Relaxed point defects in AgMg4V3O12 (I-42d)

Each is one defect in a periodic cell, named by the atoms that it adds and removes. Nearby atoms may have rearranged, and its site needn't be the most stable one. Unless it was free, the lattice is the bulk crystal's, which may come from another functional.

Ag in place of one V atom (Ag5Mg16O48V11, charge -3, atomic moments summing to 0.9 μB), loosely relaxed in r2SCAN:
80
Lattice="-6.8796 -6.8796 0 6.8796 -6.8796 0 3.4398 -3.4398 9.6842" pbc="T T T"
Ag -3.381 -3.564 0.13
Mg -0.028 -3.376 0.444
Mg 0.045 -10.32 0.514
O 0.357 -12.292 0.912
O -0.434 -8.312 0.853
O 0.365 -5.442 0.876
O -0.311 -1.309 0.862
O -3.735 -5.573 0.989
O -3.375 -8.27 1.141
O 3.364 -5.508 1.136
O 3.431 -8.103 1.166
O -1.606 -3.37 1.549
O -1.533 -10.632 1.948
O 1.484 -9.944 1.949
O 1.485 -3.175 1.893
Mg 1.894 -12.043 2.429
V -4.504 -8.636 2.4
V 2.379 -8.563 2.44
Mg 5.215 -8.546 2.379
Ag -1.925 -5.164 2.402
Mg 1.62 -5.157 2.419
V 4.467 -5.159 2.422
Mg -1.665 -8.656 2.457
O 1.475 -14.143 2.904
O 1.484 -7.142 2.927
O 5.343 -6.567 2.91
O -1.611 -6.95 3.265
O -3.458 -9.096 3.677
O 3.507 -8.926 3.704
O 3.345 -4.804 3.689
O 0.376 -11.797 3.941
O 3.158 -11.646 3.863
O -0.301 -9.014 3.967
O 6.431 -8.887 3.995
O 0.342 -4.865 3.951
Mg 0.058 -13.765 4.345
Mg -0.043 -6.942 4.376
Ag -3.381 -6.762 4.721
V 6.839 -10.324 4.85
V 0.031 -10.408 4.869
Ag 3.449 -6.89 4.851
Mg 3.424 -10.397 5.266
Mg -3.438 -10.305 5.324
O -1.459 -10.769 5.693
O 1.402 -3.063 5.721
O 5.455 -10.723 5.782
O 1.451 -10.001 5.77
O 1.325 -6.949 5.934
O 1.376 -13.804 6.021
O 5.578 -6.818 5.981
O -1.289 -6.79 6.093
O -3.151 -8.773 6.722
O 3.144 -4.949 6.737
O 3.761 -8.796 6.752
O 3.151 -11.85 6.913
Mg 1.716 -8.67 7.229
Mg 8.621 -8.648 7.238
V 5.163 -7.915 7.245
V 1.717 -5.833 7.203
V 1.727 -12.717 7.321
Mg 5.171 -12.008 7.318
Mg -1.716 -11.947 7.268
V -1.713 -7.934 7.284
O -0.283 -8.824 7.652
O 6.575 -8.787 7.741
O 7.196 -11.864 7.789
O 0.289 -11.845 7.794
O 2.169 -6.944 8.405
O 4.772 -6.793 8.506
O 2.117 -13.855 8.573
O 4.814 -13.731 8.593
O -2.021 -10.63 8.733
O 4.878 -10.694 8.824
O 2.025 -9.909 8.777
O 8.856 -9.877 8.795
Mg 6.889 -10.323 9.201
Mg -0.019 -10.256 9.257
V 3.452 -17.107 9.651
Ag -0.004 -13.741 9.669
V 3.421 -10.317 9.682

Ag in place of one V atom (Ag5Mg16O48V11, charge -1, atomic moments summing to 2.7 μB), loosely relaxed in r2SCAN:
80
Lattice="-6.8796 -6.8796 0 6.8796 -6.8796 0 3.4398 -3.4398 9.6842" pbc="T T T"
V -0.034 -6.871 0.021
Ag 3.444 -10.402 0.185
Mg -0.026 -3.377 0.397
Mg 0.006 -10.321 0.532
O -0.332 -1.336 0.847
O 0.371 -12.303 0.916
O -0.458 -8.288 0.903
O 0.283 -5.433 0.937
O -3.687 -5.465 0.955
O -3.395 -8.208 1.149
O 3.34 -5.513 1.143
O 3.408 -8.138 1.158
O -1.726 -3.404 1.442
O -1.556 -10.626 1.942
O 1.467 -3.165 1.882
O 1.477 -9.97 1.97
Mg 5.193 -8.546 2.348
Mg 1.842 -12.043 2.424
V -4.53 -8.629 2.384
Ag -1.839 -5.164 2.415
Mg 1.622 -5.161 2.421
V 4.449 -5.16 2.422
Mg -1.692 -8.658 2.491
V 2.353 -8.573 2.454
O 1.474 -14.116 2.883
O 1.464 -7.158 2.944
O 5.323 -6.575 2.899
O -1.742 -6.922 3.396
O -3.48 -9.066 3.681
O 3.493 -8.99 3.687
O 3.332 -4.804 3.692
O 0.38 -11.787 3.927
O 3.201 -11.749 3.892
O 6.417 -8.914 3.945
O 0.279 -4.879 3.903
O -0.33 -8.985 3.979
Mg 0.018 -13.763 4.318
Mg -0.047 -6.942 4.429
Ag -3.435 -6.804 4.682
V 6.839 -10.33 4.829
Ag 3.465 -6.916 4.849
V 0.027 -10.399 4.86
Mg 3.446 -10.396 5.294
Mg 3.45 -3.451 5.318
O -1.448 -10.777 5.692
O 1.463 -10.004 5.741
O 1.41 -3.083 5.69
O 5.472 -10.728 5.779
O 1.483 -13.797 5.925
O 1.336 -6.916 5.935
O 5.613 -6.822 5.976
O -1.297 -6.769 6.141
O 3.783 -8.8 6.735
O -3.122 -8.741 6.705
O 3.147 -4.943 6.77
O 3.19 -11.827 6.922
Mg 1.75 -8.676 7.21
Mg 8.631 -8.663 7.215
V 5.189 -7.923 7.235
V 1.728 -5.832 7.227
V 1.768 -12.71 7.272
Mg -1.703 -11.958 7.27
V -1.691 -7.934 7.315
Mg 5.203 -11.975 7.355
O -0.265 -8.831 7.627
O 6.606 -8.791 7.726
O 0.33 -11.862 7.753
O 7.207 -11.881 7.856
O 2.175 -6.977 8.4
O 2.145 -13.834 8.528
O 4.799 -6.81 8.504
O 4.904 -13.749 8.684
O -1.999 -10.63 8.747
O 2.021 -9.912 8.78
O 8.882 -9.859 8.795
O 4.872 -10.665 8.865
Mg -0.005 -10.253 9.225
Mg 6.9 -10.291 9.214
V 3.459 -17.118 9.653
Ag 0.02 -13.72 9.673

Mg in place of one O atom (Ag4Mg17O47V12, charge +2), loosely relaxed in r2SCAN:
80
Lattice="-6.8796 -6.8796 0 6.8796 -6.8796 0 3.4398 -3.4398 9.6842" pbc="T T T"
V 0.054 -13.696 0.015
Ag 3.362 -3.436 0.014
Mg -0.309 -10.543 0.051
V 0.035 -6.978 0.087
Mg -0.016 -3.485 0.408
Ag 2.657 -10.163 0.623
O -0.283 -1.411 0.82
O 0.498 -12.226 0.907
O 0.427 -5.512 0.873
O -0.299 -8.516 0.981
O -3.473 -8.188 1.137
O -3.468 -5.507 1.117
O 3.726 -8.157 1.156
O 3.429 -5.521 1.158
O -1.427 -10.57 1.906
O -1.455 -3.742 1.901
O 1.476 -3.183 1.91
Mg 1.801 -12.31 2.442
Mg 0.446 -9.75 2.41
V -4.57 -8.645 2.408
Mg 5.405 -8.635 2.366
Mg -1.845 -8.495 2.384
V -2.332 -5.131 2.384
Mg 1.649 -5.136 2.436
V 4.531 -5.132 2.418
V 2.731 -8.265 2.549
O -1.474 -6.572 2.841
O 1.414 -14.139 2.944
O 5.44 -6.52 2.885
O 1.528 -7.114 2.983
O 3.428 -11.675 3.666
O 0.521 -11.389 3.731
O -3.429 -9.003 3.652
O 3.421 -4.769 3.678
O 3.66 -8.969 3.782
O -0.409 -8.869 3.982
O 6.48 -8.923 3.989
O 0.384 -4.865 3.969
Mg 6.791 -6.961 4.374
Mg 0.001 -6.826 4.407
Ag -3.41 -6.905 4.836
V 6.872 -10.343 4.873
Ag 3.399 -6.828 4.914
V 0.007 -10.272 4.957
Mg 3.41 -3.485 5.333
Mg 3.489 -10.328 5.351
O -1.442 -10.817 5.676
O 1.441 -3.061 5.711
O 1.3 -13.658 5.792
O 5.458 -10.749 5.756
O 1.454 -9.922 5.79
O 1.31 -6.952 6.032
O 5.505 -6.852 5.979
O -1.343 -6.822 5.976
O -3.132 -8.825 6.71
O 3.137 -11.835 6.786
O 3.747 -8.847 6.844
O 3.108 -4.972 6.828
V 1.645 -12.633 7.124
Mg 8.572 -8.681 7.2
V -1.716 -7.962 7.216
Mg 5.177 -12.001 7.29
V 5.155 -7.952 7.27
V 1.695 -5.872 7.326
Mg 5.102 -5.113 7.293
Mg 1.755 -8.673 7.363
O 0.256 -11.769 7.671
O -0.296 -8.813 7.689
O 6.569 -8.84 7.729
O 7.178 -11.865 7.824
O 1.877 -13.865 8.33
O 4.713 -13.746 8.493
O 4.781 -6.815 8.53
O 2.071 -6.999 8.565
O -2.004 -10.618 8.767
O 4.888 -10.795 8.893
O 2.053 -10.054 8.884
O 8.949 -9.792 8.86
Mg -0.003 -10.294 9.177
Mg 6.935 -10.32 9.184

Mg in place of one O atom (Ag4Mg17O47V12, charge +4), loosely relaxed in r2SCAN:
80
Lattice="-6.8796 -6.8796 0 6.8796 -6.8796 0 3.4398 -3.4398 9.6842" pbc="T T T"
Mg 2.399 -11.329 0.101
Mg -0.1 -10.225 0.4
Mg 0.127 -3.546 0.361
O 0.721 -12.4 0.645
O -0.255 -1.513 0.627
V 6.357 -6.728 0.683
O 0.434 -5.495 0.803
O -0.447 -8.309 0.879
O -3.427 -8.281 1.14
O 3.399 -8.065 1.189
O -3.394 -5.635 1.156
O 3.228 -5.41 1.173
O 1.636 -10.177 1.678
O -1.53 -10.644 1.849
O -1.483 -3.789 1.914
O 1.476 -3.175 1.946
O 5.486 -6.63 2.304
V 4.428 -5.107 2.345
V 2.312 -8.653 2.385
V -4.535 -8.647 2.419
Mg -1.694 -8.608 2.427
Mg 1.561 -5.188 2.424
V -2.336 -5.203 2.463
Mg 1.651 -12.096 2.603
Mg 5.223 -8.778 2.559
O 1.428 -14.101 2.846
O 1.472 -7.242 2.868
O -1.48 -6.611 2.929
O 3.438 -9.051 3.631
O 3.377 -11.711 3.693
O -3.412 -9.012 3.684
O 3.499 -4.859 3.747
O -0.312 -8.979 3.836
O 0.236 -11.848 3.968
O 6.482 -8.917 4.011
O 0.414 -4.919 4.007
Mg 0.017 -6.949 4.344
Mg 6.99 -6.997 4.439
Ag 3.455 -6.94 4.701
V -0.028 -10.35 4.815
Ag -3.434 -6.932 4.852
V 0.003 -3.494 4.883
Mg 3.433 -10.388 5.325
Mg 3.396 -3.429 5.328
O 5.43 -10.794 5.696
O 1.399 -9.987 5.693
O -1.451 -10.537 5.776
O 5.523 -6.858 5.845
O 1.42 -3.067 5.754
O -1.315 -7.062 5.926
O 1.398 -7.005 5.89
O 1.348 -13.867 6.017
O 3.742 -8.841 6.704
O 3.129 -11.905 6.754
O 3.193 -4.957 6.78
O -3.233 -8.908 6.908
Mg -1.66 -12.08 7.029
V 5.14 -7.953 7.15
V 1.783 -5.882 7.137
Mg 5.173 -12.064 7.218
Mg 1.727 -8.721 7.21
V -1.778 -8.08 7.213
V 1.699 -12.723 7.251
Mg 8.54 -8.699 7.322
O 7.25 -11.852 7.576
O 0.235 -11.851 7.749
O 6.527 -8.831 7.699
O -0.456 -8.91 8.073
O 2.172 -7.079 8.397
O 4.789 -6.791 8.387
O 2.074 -13.824 8.526
O 4.786 -13.753 8.455
O 2.097 -9.983 8.7
O 4.872 -10.854 8.783
Mg 6.672 -10.167 9.211
O 8.694 -9.779 9.155
Mg 0.297 -10.483 9.269
V 3.469 -10.374 9.644
Ag 6.812 -6.862 9.586
Ag 0.834 -6.059 9.663

Mg in place of one O atom (Ag4Mg17O47V12, charge +3, atomic moments summing to 0.9 μB), loosely relaxed in r2SCAN:
80
Lattice="-6.8796 -6.8796 0 6.8796 -6.8796 0 3.4398 -3.4398 9.6842" pbc="T T T"
Mg 2.369 -11.328 0.102
Mg -0.103 -10.258 0.417
Mg 0.116 -3.497 0.387
O 0.709 -12.31 0.683
V 6.345 -6.704 0.661
O 0.436 -5.48 0.809
O -0.466 -1.602 0.752
O -0.424 -8.316 0.876
O -3.412 -8.277 1.136
O -3.402 -5.622 1.137
O 3.384 -8.048 1.177
O 3.242 -5.428 1.171
O 1.653 -10.147 1.69
O -1.524 -10.644 1.865
O 1.496 -3.173 1.947
O -1.489 -3.834 1.967
V 4.464 -5.147 2.339
V -4.519 -8.645 2.42
Mg -1.679 -8.625 2.423
V 2.339 -8.64 2.389
O 5.529 -6.615 2.432
Mg 1.6 -5.185 2.427
Mg 5.297 -8.759 2.503
V -2.358 -5.225 2.472
Mg 1.625 -12.093 2.569
O 1.461 -14.101 2.867
O 1.485 -7.233 2.884
O -1.494 -6.631 2.94
O 3.486 -9.05 3.616
O 3.344 -11.722 3.688
O -3.395 -9.023 3.678
O 3.499 -4.86 3.721
O -0.308 -8.97 3.85
O 0.273 -11.826 3.984
O 6.492 -8.925 4.023
O 0.43 -4.919 4.001
Mg 0.023 -6.939 4.336
Mg 6.943 -6.975 4.391
Ag 3.447 -6.949 4.701
V -0.018 -10.342 4.824
Ag -3.46 -6.938 4.857
V 0.007 -3.501 4.883
Mg 3.437 -10.386 5.301
Mg 3.4 -3.45 5.31
O 5.422 -10.811 5.678
O 1.408 -9.975 5.701
O 1.429 -3.077 5.749
O -1.448 -10.551 5.769
O 5.514 -6.838 5.846
O -1.311 -7.048 5.925
O 1.391 -7.016 5.896
O 1.315 -13.861 6.008
O 3.121 -11.905 6.743
O 3.741 -8.843 6.69
O 3.194 -4.971 6.759
O -3.219 -8.888 6.872
Mg -1.665 -12.074 7.036
V 5.13 -7.94 7.143
V 1.778 -5.89 7.142
V 1.687 -12.726 7.24
Mg 5.166 -12.048 7.219
Mg 1.739 -8.724 7.216
V -1.772 -8.064 7.211
Mg 8.55 -8.737 7.343
O 0.352 -5.008 7.546
O 6.509 -8.825 7.661
O 0.23 -11.846 7.757
O -0.461 -8.908 8.066
O 2.164 -7.093 8.388
O 4.788 -6.785 8.395
O 2.08 -13.818 8.514
O 4.79 -13.734 8.452
O 2.102 -9.982 8.713
O 4.884 -10.821 8.779
O 8.655 -9.824 9.056
Mg 6.703 -10.146 9.207
Mg 0.298 -10.471 9.27
Ag 6.829 -6.885 9.597
V 3.481 -10.365 9.655
Ag 0.812 -6.086 9.673

Mg in place of one O atom (Ag4Mg17O47V12, charge +1, atomic moments summing to 0.9 μB), loosely relaxed in r2SCAN:
80
Lattice="-6.8796 -6.8796 0 6.8796 -6.8796 0 3.4398 -3.4398 9.6842" pbc="T T T"
Ag 3.375 -3.42 0.001
Mg -0.289 -10.528 0.091
V 0.035 -6.991 0.105
Mg -0.021 -3.491 0.403
Ag 2.633 -10.146 0.638
O -0.286 -1.423 0.813
O 0.477 -12.262 0.868
O 0.429 -5.512 0.871
O -0.275 -8.515 1.013
O -3.442 -8.192 1.138
O -3.497 -5.496 1.099
O 3.732 -8.154 1.155
O 3.431 -5.521 1.15
O -1.447 -10.575 1.878
O -1.458 -3.729 1.893
O 1.478 -3.183 1.899
Mg 1.76 -12.276 2.444
V -4.565 -8.64 2.391
Mg 5.415 -8.621 2.378
Mg -1.822 -8.498 2.438
V -2.352 -5.116 2.362
Mg 1.645 -5.135 2.44
V 4.522 -5.128 2.419
Mg 0.414 -9.784 2.54
V 2.741 -8.265 2.552
O -1.49 -6.547 2.815
O 1.43 -14.127 2.916
O 5.42 -6.527 2.878
O 1.544 -7.108 2.981
O 3.436 -11.658 3.657
O 0.519 -11.432 3.722
O -3.454 -9 3.654
O 3.386 -4.771 3.661
O 3.704 -8.941 3.777
O 6.523 -8.892 3.989
O -0.458 -8.833 3.977
O 0.374 -4.87 3.974
Mg 6.82 -6.858 4.347
Mg -0.009 -6.877 4.394
Ag -3.397 -6.892 4.809
V 6.878 -10.331 4.863
Ag 3.403 -6.814 4.928
V -0.007 -10.282 5.081
Mg 3.481 -10.309 5.336
Mg 3.411 -3.492 5.333
O -1.555 -10.859 5.657
O 1.44 -3.073 5.723
O 1.32 -13.691 5.809
O 5.46 -10.723 5.75
O 1.557 -9.891 5.763
O 1.301 -6.953 6.034
O 5.526 -6.86 5.977
O -1.35 -6.799 5.985
O -3.148 -8.805 6.716
O 3.163 -11.853 6.782
O 3.778 -8.842 6.87
O 3.077 -4.99 6.864
V 1.67 -12.639 7.119
Mg 8.57 -8.672 7.202
V -1.719 -7.96 7.206
Mg 5.18 -11.993 7.283
Mg 1.767 -8.704 7.338
V 5.174 -7.943 7.278
V 1.675 -5.894 7.341
Mg 5.097 -5.108 7.259
O 0.271 -11.761 7.632
O -0.3 -8.841 7.648
O 7.158 -11.881 7.838
O 6.583 -8.835 7.754
O 1.909 -13.853 8.345
O 4.726 -13.759 8.5
O 4.782 -6.8 8.529
O 2.049 -7.034 8.574
O -1.993 -10.644 8.757
O 8.935 -9.83 8.829
O 4.886 -10.806 8.9
O 2.054 -10.072 8.892
Mg -0.003 -10.297 9.169
Mg 6.936 -10.33 9.191
V -3.392 -10.279 9.667

Mg in place of one V atom (Ag4Mg17O48V11, charge -3), loosely relaxed in r2SCAN:
80
Lattice="-6.8796 -6.8796 0 6.8796 -6.8796 0 3.4398 -3.4398 9.6842" pbc="T T T"
Ag -3.287 -3.549 0.164
Mg 0.045 -10.325 0.488
Mg -0.047 -3.423 0.487
O -0.411 -8.338 0.802
O -0.339 -1.344 0.829
O 0.354 -12.304 0.892
O 0.393 -5.466 0.852
O -3.664 -5.555 1.038
O -3.367 -8.256 1.131
O 3.474 -8.155 1.123
O 3.378 -5.521 1.124
O -1.496 -3.549 1.742
O -1.532 -10.616 1.937
O 1.478 -9.949 1.941
O 1.527 -3.167 1.894
Mg 1.839 -12.047 2.404
V -4.478 -8.625 2.4
Mg -1.628 -8.572 2.431
V 2.405 -8.578 2.407
Mg 5.253 -8.63 2.373
Mg -2.281 -5.167 2.395
Mg 1.627 -5.159 2.401
V 4.485 -5.16 2.406
O 1.47 -14.139 2.872
O 1.529 -7.154 2.896
O 5.345 -6.586 2.884
O -1.491 -6.776 3.051
O -3.415 -9.045 3.688
O 3.514 -8.945 3.682
O 3.368 -4.793 3.676
O 3.225 -11.662 3.768
O 0.369 -11.788 3.918
O 0.388 -4.846 3.949
O -0.329 -8.983 3.97
O 6.459 -8.865 4.01
Mg 0.052 -13.76 4.333
Mg -0.048 -6.903 4.309
Ag -3.282 -6.776 4.648
V 0.025 -10.392 4.845
V 6.862 -10.317 4.839
Ag 3.46 -6.898 4.826
Mg 3.421 -10.432 5.217
Mg -3.426 -10.308 5.309
O -1.445 -10.765 5.692
O 5.462 -10.73 5.745
O 1.454 -10 5.735
O 1.427 -3.061 5.714
O 1.331 -6.948 5.916
O 1.378 -13.803 5.995
O 5.576 -6.807 5.981
O -1.288 -6.798 6.05
O -3.133 -8.783 6.726
O 3.766 -8.8 6.734
O 3.153 -4.96 6.733
O 3.16 -11.857 6.86
Mg 1.728 -8.681 7.21
Mg 8.629 -8.646 7.222
V 5.164 -7.918 7.239
V 1.723 -5.843 7.192
V 1.735 -12.718 7.29
Mg -1.705 -11.956 7.266
Mg 5.18 -12.002 7.286
V -1.701 -7.928 7.265
O -0.273 -8.812 7.658
O 6.585 -8.788 7.724
O 7.204 -11.86 7.756
O 0.304 -11.846 7.774
O 2.158 -6.95 8.412
O 2.126 -13.856 8.541
O 4.768 -6.812 8.511
O 4.826 -13.723 8.565
O -2.009 -10.645 8.741
O 4.892 -10.695 8.793
O 2.032 -9.913 8.764
O 8.869 -9.884 8.774
Mg 6.898 -10.325 9.184
Mg -0.022 -10.225 9.272
V 3.449 -17.131 9.64
Ag 0.009 -13.737 9.656
V 3.437 -10.327 9.658

Mg in place of one V atom (Ag4Mg17O48V11, charge -2, atomic moments summing to 0.9 μB), loosely relaxed in r2SCAN:
80
Lattice="-6.8796 -6.8796 0 6.8796 -6.8796 0 3.4398 -3.4398 9.6842" pbc="T T T"
Ag -3.321 -3.554 0.206
Mg 0.03 -10.322 0.492
Mg -0.041 -3.413 0.456
O -0.421 -8.321 0.837
O -0.332 -1.344 0.829
O 0.372 -12.304 0.891
O 0.339 -5.464 0.895
O -3.627 -5.531 1.033
O -3.377 -8.235 1.136
O 3.456 -8.16 1.119
O 3.367 -5.521 1.127
O -1.584 -3.527 1.647
O -1.537 -10.618 1.931
O 1.486 -9.965 1.942
O 1.509 -3.162 1.886
Mg 1.822 -12.044 2.405
V -4.491 -8.626 2.396
V 2.388 -8.576 2.411
Mg 5.236 -8.604 2.351
Mg -2.234 -5.166 2.399
Mg 1.629 -5.159 2.403
V 4.475 -5.16 2.406
Mg -1.641 -8.6 2.453
O 1.481 -14.124 2.873
O 1.511 -7.157 2.906
O 5.339 -6.584 2.884
O -1.573 -6.799 3.14
O -3.427 -9.042 3.69
O 3.504 -8.965 3.671
O 3.358 -4.792 3.674
O 3.26 -11.679 3.77
O 0.38 -11.79 3.918
O 0.333 -4.849 3.909
O -0.323 -8.983 3.97
O 6.448 -8.885 3.974
Mg 0.038 -13.766 4.326
Mg -0.046 -6.911 4.339
Ag -3.31 -6.773 4.611
V 0.031 -10.394 4.846
V 6.858 -10.321 4.829
Ag 3.465 -6.905 4.825
Mg 3.436 -10.417 5.238
Mg -3.421 -10.318 5.312
O -1.438 -10.767 5.691
O 5.467 -10.729 5.747
O 1.465 -10.004 5.73
O 1.428 -3.073 5.695
O 1.334 -6.934 5.917
O 1.427 -13.809 5.952
O 5.591 -6.814 5.976
O -1.298 -6.792 6.072
O -3.118 -8.772 6.73
O 3.774 -8.802 6.727
O 3.155 -4.956 6.746
O 3.18 -11.852 6.859
Mg 1.742 -8.68 7.203
Mg 8.634 -8.655 7.212
V 5.176 -7.924 7.233
V 1.727 -5.839 7.202
V 1.755 -12.721 7.263
Mg -1.699 -11.961 7.264
Mg 5.192 -11.989 7.305
V -1.69 -7.928 7.286
O -0.261 -8.814 7.655
O 6.598 -8.789 7.717
O 0.325 -11.857 7.754
O 7.207 -11.864 7.779
O 2.153 -6.96 8.412
O 2.14 -13.848 8.522
O 4.779 -6.818 8.507
O 4.872 -13.726 8.61
O -1.993 -10.644 8.743
O 4.888 -10.68 8.814
O 2.03 -9.914 8.766
O 8.881 -9.879 8.776
Mg 6.903 -10.31 9.187
Mg -0.007 -10.24 9.246
V 3.461 -17.13 9.638
Ag 0.018 -13.73 9.658
V 3.429 -10.322 9.671

V in place of one O atom (Ag4Mg16O47V13, charge +1, atomic moments summing to 1.9 μB), loosely relaxed in r2SCAN:
80
Lattice="-6.8796 -6.8796 0 6.8796 -6.8796 0 3.4398 -3.4398 9.6842" pbc="T T T"
Ag 3.391 -3.497 0.041
V 0.212 -6.997 0.307
Mg -0.009 -3.316 0.395
Mg -0.004 -10.525 0.515
O -0.593 -8.61 0.644
O -0.477 -1.4 0.797
O 0.434 -12.427 0.895
O 3.515 -8.282 1.048
O -0.084 -5.278 1.013
O -3.377 -8.207 1.067
O 3.384 -5.562 1.142
O -3.459 -5.497 1.175
O 1.503 -3.143 1.844
O 1.542 -10.118 1.88
V -1.827 -5.257 1.892
O -1.692 -3.546 1.992
O -1.452 -10.716 2.133
O 1.265 -7.195 2.128
V 2.311 -8.623 2.221
Mg 1.762 -12.14 2.384
Mg -1.631 -8.675 2.434
V -4.455 -8.62 2.361
Mg 5.17 -8.518 2.384
Mg 1.567 -5.104 2.354
V 4.435 -5.194 2.474
O 1.51 -14.129 2.831
O -1.512 -6.703 2.936
O 5.351 -6.581 2.955
O -3.351 -9.005 3.615
O 3.307 -8.812 3.639
O 3.263 -4.81 3.687
O -0.166 -8.845 3.91
O 6.401 -8.929 3.951
O 0.371 -4.915 3.95
O 0.64 -11.851 4.152
Mg 6.9 -6.993 4.285
Ag 3.746 -12.76 4.362
Mg -0.131 -6.848 4.442
V 0.003 -10.295 4.816
Ag 3.394 -6.843 4.837
V -0.017 -3.456 4.824
Mg 3.587 -10.05 5.235
Mg -3.492 -10.264 5.279
O -1.467 -10.712 5.588
O 5.445 -10.721 5.745
O 1.394 -3.016 5.684
O 1.478 -13.858 5.753
O 1.546 -10.113 5.772
O 1.296 -6.982 5.935
V 1.692 -12.186 5.977
O -1.422 -6.769 6.005
O 5.579 -6.827 5.959
O 3.128 -4.987 6.718
O -3.132 -8.798 6.751
O 3.753 -8.79 6.801
O 3.157 -11.966 7.11
Mg 1.743 -15.349 7.2
Mg -1.692 -11.963 7.179
V -1.741 -7.931 7.241
V 5.192 -7.907 7.247
V 1.722 -5.881 7.199
Mg 5.189 -11.978 7.315
Mg 1.763 -8.787 7.363
O 0.394 -11.85 7.516
O 7.214 -11.858 7.732
O -0.289 -8.834 7.68
O 6.597 -8.788 7.708
V 1.917 -12.12 8.47
O 2.142 -6.998 8.457
O 4.804 -6.795 8.508
O 4.765 -13.773 8.566
O 1.984 -13.866 8.722
O -2.005 -10.752 8.743
O 8.927 -9.837 8.729
O 4.952 -10.662 8.932
O 1.988 -10.209 8.926
Mg 6.99 -10.299 9.155
Mg -0.141 -10.174 9.277
Ag 0.06 -6.944 9.605
V 3.435 -3.447 9.603

V in place of one O atom (Ag4Mg16O47V13, charge +3, atomic moments summing to 1.9 μB), loosely relaxed in r2SCAN:
80
Lattice="-6.8796 -6.8796 0 6.8796 -6.8796 0 3.4398 -3.4398 9.6842" pbc="T T T"
V 0.08 -6.834 0.062
Ag 3.374 -3.527 0.072
Mg 0.019 -3.361 0.398
Mg 0.125 -10.451 0.524
O -0.53 -8.476 0.624
O 0.411 -5.371 0.83
O -0.481 -1.42 0.776
O 0.341 -12.39 0.871
O -3.315 -8.183 1.008
O 3.452 -8.255 1.081
O -3.607 -5.45 1.191
O 3.568 -5.503 1.174
O 1.559 -3.151 1.832
O -1.492 -3.711 1.883
O 1.462 -10.081 2.059
V -2.271 -5.184 2.246
V -4.435 -8.615 2.303
Mg 1.582 -12.171 2.394
Mg -1.64 -8.613 2.395
V 2.367 -8.617 2.366
Mg 5.197 -8.611 2.353
Mg 1.693 -5.119 2.424
O -1.229 -10.694 2.518
V 4.554 -5.203 2.561
O 1.444 -7.192 2.686
O -1.455 -6.614 2.75
O 1.49 -14.162 2.789
O 5.367 -6.652 2.989
O -3.35 -8.972 3.579
O 3.488 -8.97 3.643
O 3.334 -4.831 3.726
O 6.412 -8.999 3.909
O -0.368 -8.74 3.983
O 0.407 -4.877 3.953
O 0.613 -11.995 4.181
Mg 6.903 -7.111 4.288
Mg 0.001 -6.805 4.363
Ag 3.626 -13.024 4.487
V -0.124 -10.315 4.542
Ag 3.428 -6.896 4.871
V -0.018 -3.472 4.851
Mg 3.588 -10.082 5.283
Mg 3.353 -3.374 5.258
O -1.424 -10.716 5.531
O 1.38 -10.13 5.594
O 1.534 -13.858 5.739
O 5.409 -10.751 5.734
O 1.387 -2.984 5.695
O -1.419 -6.775 5.94
V 1.494 -12.157 5.969
O 1.31 -6.98 5.953
O 5.622 -6.839 5.965
O -3.127 -8.794 6.72
O 3.126 -4.961 6.705
O 3.711 -8.783 6.795
O 3.016 -11.928 7.022
Mg 1.738 -15.389 7.208
Mg -1.757 -11.97 7.181
Mg 1.673 -8.686 7.196
V -1.743 -7.915 7.197
V 5.179 -7.909 7.244
V 1.727 -5.855 7.213
Mg 5.196 -11.998 7.274
O 0.414 -11.89 7.525
O 7.201 -11.848 7.723
O -0.31 -8.819 7.683
O 6.579 -8.783 7.739
O 4.753 -13.717 8.509
V 1.93 -12.15 8.511
O 2.127 -6.978 8.468
O 4.808 -6.771 8.482
O -2.018 -10.736 8.737
O 8.912 -9.877 8.691
O 2.019 -13.857 8.802
O 4.885 -10.688 8.849
O 2.003 -10.089 8.804
Mg 6.976 -10.302 9.166
Mg -0.196 -10.124 9.27
Ag 0.029 -6.848 9.592
V 3.406 -3.454 9.591
